Relaxed structures from a DFT study of an adlayer of CH on Al-terminated Al3Ta(110)

They can include metastable forms and reference structures, such as a clean host or a free molecule. Learned potentials proposed many of the starting structures, and made any amorphous part.

A slab (Al66C13H13Ta18), relaxed in rev-vdW-DF2 with the first 48 atoms held:
110
Lattice="10.8783 0 0 -2.7196 12.8247 0 0 0 25" pbc="T T F"
Al 1.36 2.138 6
Al 4.079 2.138 6
Al 6.799 2.138 6
Al 9.518 2.138 6
Al -1.36 6.412 6
Al 1.36 6.412 6
Al 4.079 6.412 6
Al 6.799 6.412 6
Al -1.36 10.687 6
Al 1.36 10.687 6
Al 4.079 10.687 6
Al 6.799 10.687 6
Al 0 0 7.36
Ta 2.72 0 7.36
Al 5.439 0 7.36
Ta 8.159 0 7.36
Ta 0 4.275 7.36
Al 2.72 4.275 7.36
Ta 5.439 4.275 7.36
Al 8.159 4.275 7.36
Al 0 8.55 7.36
Ta 2.72 8.55 7.36
Al 5.439 8.55 7.36
Ta 8.159 8.55 7.36
Al 1.36 2.138 8.72
Al 4.079 2.138 8.72
Al 6.799 2.138 8.72
Al 9.518 2.138 8.72
Al -1.36 6.412 8.72
Al 1.36 6.412 8.72
Al 4.079 6.412 8.72
Al 6.799 6.412 8.72
Al -1.36 10.687 8.72
Al 1.36 10.687 8.72
Al 4.079 10.687 8.72
Al 6.799 10.687 8.72
Ta 0 0 10.079
Al 2.72 0 10.079
Ta 5.439 0 10.079
Al 8.159 0 10.079
Al 0 4.275 10.079
Ta 2.72 4.275 10.079
Al 5.439 4.275 10.079
Ta 8.159 4.275 10.079
Ta 0 8.55 10.079
Al 2.72 8.55 10.079
Ta 5.439 8.55 10.079
Al 8.159 8.55 10.079
Al 1.352 2.142 11.447
Al 4.111 2.143 11.414
Al 6.784 2.128 11.395
Al 1.3 6.367 11.421
Al 4.012 6.4 11.427
Al 6.752 6.405 11.387
Al 9.465 6.39 11.444
Al 1.371 10.658 11.447
Al 4.104 10.709 11.44
Al 9.54 2.152 11.465
Al -1.328 10.684 11.456
Al 6.831 10.721 11.457
Al 2.77 12.666 12.645
Ta 5.396 4.277 12.704
Al -2.603 12.721 12.666
Al 0.008 8.663 12.825
Al 5.406 8.754 12.807
Ta 2.816 0.012 12.893
Ta 8.23 0.108 12.879
Ta 2.69 8.548 12.857
Ta 8.121 8.62 12.941
Ta -0.079 4.146 12.957
Al 8.003 3.542 13.315
Al 2.802 3.541 13.372
Al 7.379 6.124 13.881
Al 1.978 6.004 13.959
Al 4.648 6.621 13.983
Al 4.887 1.918 14.066
Al -0.797 6.59 14.051
Al 1.088 1.717 14.155
Al -1.202 10.633 14.188
Al 1.453 10.589 14.203
C 6.299 7.712 14.332
Al 4.285 10.984 14.313
Al 6.818 11.014 14.311
C 6.319 0.315 14.398
C 10.14 0.302 14.433
C 3.685 5.014 14.43
C 8.977 5.021 14.38
C 0.912 7.587 14.392
C 3.01 1.785 14.511
C 6.249 3.37 14.531
C 3.049 9.61 14.793
C 0.159 11.85 14.837
C 0.224 3.288 14.892
C 8.143 9.733 14.86
H 3.126 12.58 15.245
H 0.907 8.142 15.347
H 6.237 8.253 15.288
H 7.764 12.541 15.329
Al 7.154 1.82 15.408
H 6.109 4.042 15.402
H 3.798 4.562 15.432
H 8.992 4.611 15.406
Al 9.766 1.963 15.52
H 2.928 1.669 15.616
H 0.546 3.856 15.778
H 2.924 9.17 15.793
H 8.048 9.262 15.845
H 0.155 12.249 15.861
C 8.418 1.841 16.796
H 8.313 2.55 17.628

A slab (Al66C13H13Ta18), relaxed in rev-vdW-DF2 with the first 48 atoms held:
110
Lattice="10.8783 0 0 -2.7196 12.8247 0 0 0 25" pbc="T T F"
Al 1.36 2.138 6
Al 4.079 2.138 6
Al 6.799 2.138 6
Al 9.518 2.138 6
Al -1.36 6.412 6
Al 1.36 6.412 6
Al 4.079 6.412 6
Al 6.799 6.412 6
Al -1.36 10.687 6
Al 1.36 10.687 6
Al 4.079 10.687 6
Al 6.799 10.687 6
Al 0 0 7.36
Ta 2.72 0 7.36
Al 5.439 0 7.36
Ta 8.159 0 7.36
Ta 0 4.275 7.36
Al 2.72 4.275 7.36
Ta 5.439 4.275 7.36
Al 8.159 4.275 7.36
Al 0 8.55 7.36
Ta 2.72 8.55 7.36
Al 5.439 8.55 7.36
Ta 8.159 8.55 7.36
Al 1.36 2.138 8.72
Al 4.079 2.138 8.72
Al 6.799 2.138 8.72
Al 9.518 2.138 8.72
Al -1.36 6.412 8.72
Al 1.36 6.412 8.72
Al 4.079 6.412 8.72
Al 6.799 6.412 8.72
Al -1.36 10.687 8.72
Al 1.36 10.687 8.72
Al 4.079 10.687 8.72
Al 6.799 10.687 8.72
Ta 0 0 10.079
Al 2.72 0 10.079
Ta 5.439 0 10.079
Al 8.159 0 10.079
Al 0 4.275 10.079
Ta 2.72 4.275 10.079
Al 5.439 4.275 10.079
Ta 8.159 4.275 10.079
Ta 0 8.55 10.079
Al 2.72 8.55 10.079
Ta 5.439 8.55 10.079
Al 8.159 8.55 10.079
Al 1.348 2.122 11.436
Al 1.316 6.383 11.386
Al 4.042 6.406 11.41
Al 9.47 6.425 11.411
Al -1.345 10.663 11.45
Al 1.377 10.679 11.439
Al 9.535 2.145 11.472
Al 4.1 2.155 11.463
Al 6.781 2.156 11.456
Al 6.772 6.364 11.524
Al 4.096 10.709 11.479
Al 6.807 10.685 11.485
Ta -0.053 4.265 12.725
Ta 5.304 4.307 12.74
Al -2.606 12.648 12.711
Al 2.8 12.726 12.749
Al 8.109 4.081 12.801
Al 5.448 8.614 12.81
Al -0.035 8.665 12.763
Ta 2.81 0.026 12.921
Ta 8.122 8.521 12.875
Ta 2.642 8.554 12.93
Ta 8.256 0.062 13.133
Al 2.647 3.513 13.496
Al 1.769 6.031 13.928
Al -0.978 6.668 14.035
Al 4.433 6.665 14.036
Al 4.856 2.102 14.143
Al 4.213 10.54 14.199
Al 6.877 10.522 14.245
Al -1.236 10.63 14.183
Al 1.448 10.754 14.182
Al 1.078 1.633 14.313
C 10.193 0.645 14.358
C 6.385 0.772 14.355
C 3.438 5.077 14.41
C 6.239 7.453 14.408
C 0.754 7.629 14.356
Al 9.602 2.555 14.511
C 8.921 5.08 14.453
Al 6.976 5.624 14.513
C 3.004 1.733 14.554
C 0.575 3.539 14.598
C 5.919 3.858 14.938
C 8.353 9.388 14.851
C 2.762 9.494 14.857
C 0.066 11.862 14.887
C 5.557 11.637 14.978
Al 7.251 2.446 15.056
H 6.159 0.098 15.206
H 10.24 0.049 15.284
H 6.218 8.105 15.301
H 0.725 8.196 15.298
H 9.161 4.588 15.413
H 3.555 4.683 15.433
H 0.754 3.952 15.606
H 2.943 1.57 15.658
H 5.216 4.048 15.766
H 8.201 9.044 15.883
H 2.554 9.162 15.881
H 0.059 12.247 15.915
H 5.489 12.013 16.006

A slab (Al66C14H14Ta18), relaxed in rev-vdW-DF2 with the first 48 atoms held:
112
Lattice="10.8783 0 0 -2.7196 12.8247 0 0 0 25" pbc="T T F"
Al 1.36 2.138 6
Al 4.079 2.138 6
Al 6.799 2.138 6
Al 9.518 2.138 6
Al -1.36 6.412 6
Al 1.36 6.412 6
Al 4.079 6.412 6
Al 6.799 6.412 6
Al -1.36 10.687 6
Al 1.36 10.687 6
Al 4.079 10.687 6
Al 6.799 10.687 6
Al 0 0 7.36
Ta 2.72 0 7.36
Al 5.439 0 7.36
Ta 8.159 0 7.36
Ta 0 4.275 7.36
Al 2.72 4.275 7.36
Ta 5.439 4.275 7.36
Al 8.159 4.275 7.36
Al 0 8.55 7.36
Ta 2.72 8.55 7.36
Al 5.439 8.55 7.36
Ta 8.159 8.55 7.36
Al 1.36 2.138 8.72
Al 4.079 2.138 8.72
Al 6.799 2.138 8.72
Al 9.518 2.138 8.72
Al -1.36 6.412 8.72
Al 1.36 6.412 8.72
Al 4.079 6.412 8.72
Al 6.799 6.412 8.72
Al -1.36 10.687 8.72
Al 1.36 10.687 8.72
Al 4.079 10.687 8.72
Al 6.799 10.687 8.72
Ta 0 0 10.079
Al 2.72 0 10.079
Ta 5.439 0 10.079
Al 8.159 0 10.079
Al 0 4.275 10.079
Ta 2.72 4.275 10.079
Al 5.439 4.275 10.079
Ta 8.159 4.275 10.079
Ta 0 8.55 10.079
Al 2.72 8.55 10.079
Ta 5.439 8.55 10.079
Al 8.159 8.55 10.079
Al 1.361 2.133 11.431
Al 4.128 2.151 11.415
Al 6.777 2.15 11.392
Al 1.304 6.372 11.422
Al 4.018 6.411 11.423
Al 6.766 6.4 11.379
Al 9.477 6.39 11.409
Al 1.395 10.685 11.442
Al 4.092 10.695 11.446
Al 9.568 2.159 11.455
Al -1.325 10.683 11.454
Al 6.85 10.726 11.492
Ta 5.383 4.319 12.677
Al -2.578 12.709 12.738
Al 2.89 12.724 12.715
Ta 8.16 8.534 12.841
Al 0.006 8.691 12.784
Al 5.475 8.7 12.785
Ta 2.869 0.058 12.918
Ta -0.065 4.221 12.888
Ta 2.678 8.562 12.933
Al 8.035 3.536 13.271
Al 2.797 3.588 13.346
Ta 8.349 0.263 13.402
Al 7.329 6.049 13.897
Al 1.901 6.011 13.977
Al 4.591 6.644 14.015
Al -0.88 6.657 14.007
Al 4.922 2.053 14.098
Al 1.103 1.803 14.153
Al 4.269 10.594 14.211
Al 6.95 10.559 14.244
Al -1.165 10.746 14.21
Al 1.516 10.766 14.178
C 8.995 5.031 14.32
C 6.37 0.651 14.437
C 3.617 5.053 14.44
C 0.839 7.606 14.359
C 6.287 7.618 14.372
C 10.314 0.676 14.489
C 3.03 1.827 14.478
C 6.259 3.624 14.539
C 0.491 3.583 14.808
C 8.449 9.471 14.822
C 2.844 9.498 14.851
C 0.191 11.925 14.899
C 5.627 11.653 15.036
H 3.31 12.748 15.206
H 0.802 8.173 15.302
H 6.298 8.183 15.318
H 7.813 12.746 15.269
H 6.086 4.315 15.394
H 3.756 4.581 15.428
H 9.049 4.668 15.364
Al 7.204 2.137 15.502
Al 9.868 2.348 15.504
H 2.941 1.706 15.584
H 0.978 4.01 15.701
H 8.343 9.077 15.841
H 2.629 9.173 15.876
H 0.215 12.341 15.915
H 5.562 11.926 16.099
C 8.54 2.308 16.822
H 8.444 3.077 17.601

A slab (Al66C14H14Ta18), relaxed in rev-vdW-DF2 with the first 48 atoms held:
112
Lattice="10.8783 0 0 -2.7196 12.8247 0 0 0 25" pbc="T T F"
Al 1.36 2.138 6
Al 4.079 2.138 6
Al 6.799 2.138 6
Al 9.518 2.138 6
Al -1.36 6.412 6
Al 1.36 6.412 6
Al 4.079 6.412 6
Al 6.799 6.412 6
Al -1.36 10.687 6
Al 1.36 10.687 6
Al 4.079 10.687 6
Al 6.799 10.687 6
Al 0 0 7.36
Ta 2.72 0 7.36
Al 5.439 0 7.36
Ta 8.159 0 7.36
Ta 0 4.275 7.36
Al 2.72 4.275 7.36
Ta 5.439 4.275 7.36
Al 8.159 4.275 7.36
Al 0 8.55 7.36
Ta 2.72 8.55 7.36
Al 5.439 8.55 7.36
Ta 8.159 8.55 7.36
Al 1.36 2.138 8.72
Al 4.079 2.138 8.72
Al 6.799 2.138 8.72
Al 9.518 2.138 8.72
Al -1.36 6.412 8.72
Al 1.36 6.412 8.72
Al 4.079 6.412 8.72
Al 6.799 6.412 8.72
Al -1.36 10.687 8.72
Al 1.36 10.687 8.72
Al 4.079 10.687 8.72
Al 6.799 10.687 8.72
Ta 0 0 10.079
Al 2.72 0 10.079
Ta 5.439 0 10.079
Al 8.159 0 10.079
Al 0 4.275 10.079
Ta 2.72 4.275 10.079
Al 5.439 4.275 10.079
Ta 8.159 4.275 10.079
Ta 0 8.55 10.079
Al 2.72 8.55 10.079
Ta 5.439 8.55 10.079
Al 8.159 8.55 10.079
Al 1.359 2.118 11.415
Al 4.141 2.135 11.406
Al 6.784 2.143 11.397
Al 1.307 6.37 11.403
Al 4.018 6.416 11.428
Al 6.749 6.399 11.365
Al 9.47 6.388 11.409
Al -1.354 10.684 11.413
Al 6.81 10.729 11.44
Al 9.569 2.156 11.466
Al 1.399 10.674 11.455
Al 4.092 10.719 11.468
Ta 5.411 4.318 12.671
Ta 8.133 8.499 12.743
Al 2.802 12.704 12.734
Al 5.479 8.744 12.804
Al -2.647 12.656 12.805
Ta 2.808 0.025 12.884
Ta -0.013 4.23 12.874
Ta 2.718 8.565 12.948
Al 0.061 8.732 12.856
Ta 8.284 0.204 13.229
Al 8.063 3.589 13.219
Al 2.833 3.541 13.314
Al 2.031 5.926 13.907
Al 7.349 6.061 13.867
Al -0.759 6.646 14.048
Al 4.69 6.647 14.015
Al 1.067 1.796 14.097
Al 4.932 2.053 14.111
Al 6.973 10.651 14.134
Al 4.205 10.622 14.229
Al 1.424 10.878 14.245
C 9.025 5.072 14.308
C 1.032 7.517 14.308
C -1.43 8.664 14.335
Al -1.433 10.72 14.273
C 6.361 0.628 14.41
C 10.19 0.801 14.449
C 3.02 1.8 14.431
C 3.741 5.006 14.384
C 6.385 7.681 14.368
C 6.32 3.58 14.512
C 0.567 3.628 14.809
C 2.73 9.585 14.854
C -0.066 11.888 14.91
C 5.609 11.628 14.993
H 10.366 0.013 15.211
H 3.329 12.744 15.209
H 9.041 4.675 15.343
H 1.008 8.037 15.275
H 6.388 8.233 15.323
Al 7.277 2.075 15.435
H 6.203 4.263 15.381
H 3.862 4.546 15.381
H -1.218 8.592 15.417
H 2.91 1.65 15.531
Al 9.944 2.456 15.564
H 1.238 3.952 15.623
H 2.551 9.217 15.872
H -0.04 12.38 15.89
H 5.576 11.987 16.03
C 8.55 2.352 16.798
H 8.361 3.049 17.623

A slab (Al66C14H14Ta18), relaxed in rev-vdW-DF2 with the first 48 atoms held:
112
Lattice="10.8783 0 0 -2.7196 12.8247 0 0 0 25" pbc="T T F"
Al 1.36 2.138 6
Al 4.079 2.138 6
Al 6.799 2.138 6
Al 9.518 2.138 6
Al -1.36 6.412 6
Al 1.36 6.412 6
Al 4.079 6.412 6
Al 6.799 6.412 6
Al -1.36 10.687 6
Al 1.36 10.687 6
Al 4.079 10.687 6
Al 6.799 10.687 6
Al 0 0 7.36
Ta 2.72 0 7.36
Al 5.439 0 7.36
Ta 8.159 0 7.36
Ta 0 4.275 7.36
Al 2.72 4.275 7.36
Ta 5.439 4.275 7.36
Al 8.159 4.275 7.36
Al 0 8.55 7.36
Ta 2.72 8.55 7.36
Al 5.439 8.55 7.36
Ta 8.159 8.55 7.36
Al 1.36 2.138 8.72
Al 4.079 2.138 8.72
Al 6.799 2.138 8.72
Al 9.518 2.138 8.72
Al -1.36 6.412 8.72
Al 1.36 6.412 8.72
Al 4.079 6.412 8.72
Al 6.799 6.412 8.72
Al -1.36 10.687 8.72
Al 1.36 10.687 8.72
Al 4.079 10.687 8.72
Al 6.799 10.687 8.72
Ta 0 0 10.079
Al 2.72 0 10.079
Ta 5.439 0 10.079
Al 8.159 0 10.079
Al 0 4.275 10.079
Ta 2.72 4.275 10.079
Al 5.439 4.275 10.079
Ta 8.159 4.275 10.079
Ta 0 8.55 10.079
Al 2.72 8.55 10.079
Ta 5.439 8.55 10.079
Al 8.159 8.55 10.079
Al 1.367 2.141 11.435
Al 6.772 2.139 11.391
Al 4.124 2.154 11.411
Al 1.301 6.366 11.415
Al 4.011 6.402 11.418
Al 6.764 6.41 11.357
Al 9.478 6.39 11.416
Al -1.335 10.692 11.448
Al 1.362 10.695 11.408
Al 4.098 10.702 11.433
Al 9.579 2.147 11.453
Al 6.845 10.719 11.505
Ta 5.408 4.327 12.66
Al -2.608 12.713 12.738
Al 2.843 12.665 12.733
Ta 2.684 8.501 12.791
Al 0.04 8.735 12.807
Ta 2.833 0.065 12.878
Ta -0.037 4.212 12.91
Ta 8.201 8.547 12.88
Al 5.52 8.71 12.858
Ta 8.32 0.207 13.303
Al 8.063 3.493 13.257
Al 2.811 3.59 13.364
Al 7.439 5.987 13.811
Al 1.94 6.018 13.963
Al -0.78 6.659 14.011
Al 4.938 2.063 14.062
Al 4.751 6.6 14.085
Al 1.524 10.74 14.094
Al 1.095 1.77 14.16
Al 6.93 10.684 14.246
Al -1.186 10.783 14.187
C 9.082 5.002 14.284
C 6.503 7.572 14.34
Al 4.006 10.602 14.325
C 6.375 0.662 14.367
C 3.647 5.075 14.442
C 0.941 7.655 14.367
C 3.99 8.549 14.364
C 10.244 0.65 14.487
C 3.041 1.819 14.455
C 6.298 3.615 14.525
C 0.489 3.529 14.838
C 8.397 9.553 14.823
C 0.214 11.896 14.866
C 5.473 11.589 15.035
H 3.295 12.754 15.126
H 9.097 4.651 15.333
H 6.513 8.105 15.3
H 0.928 8.217 15.317
H 7.749 12.726 15.278
H 6.188 4.319 15.38
H 3.761 4.572 15.419
H 4.252 8.491 15.435
Al 7.208 2.094 15.472
Al 9.879 2.315 15.547
H 2.967 1.685 15.561
H 0.972 3.994 15.714
H 8.285 9.172 15.846
H 0.255 12.318 15.877
H 5.523 11.992 16.057
C 8.517 2.264 16.819
H 8.392 2.968 17.651
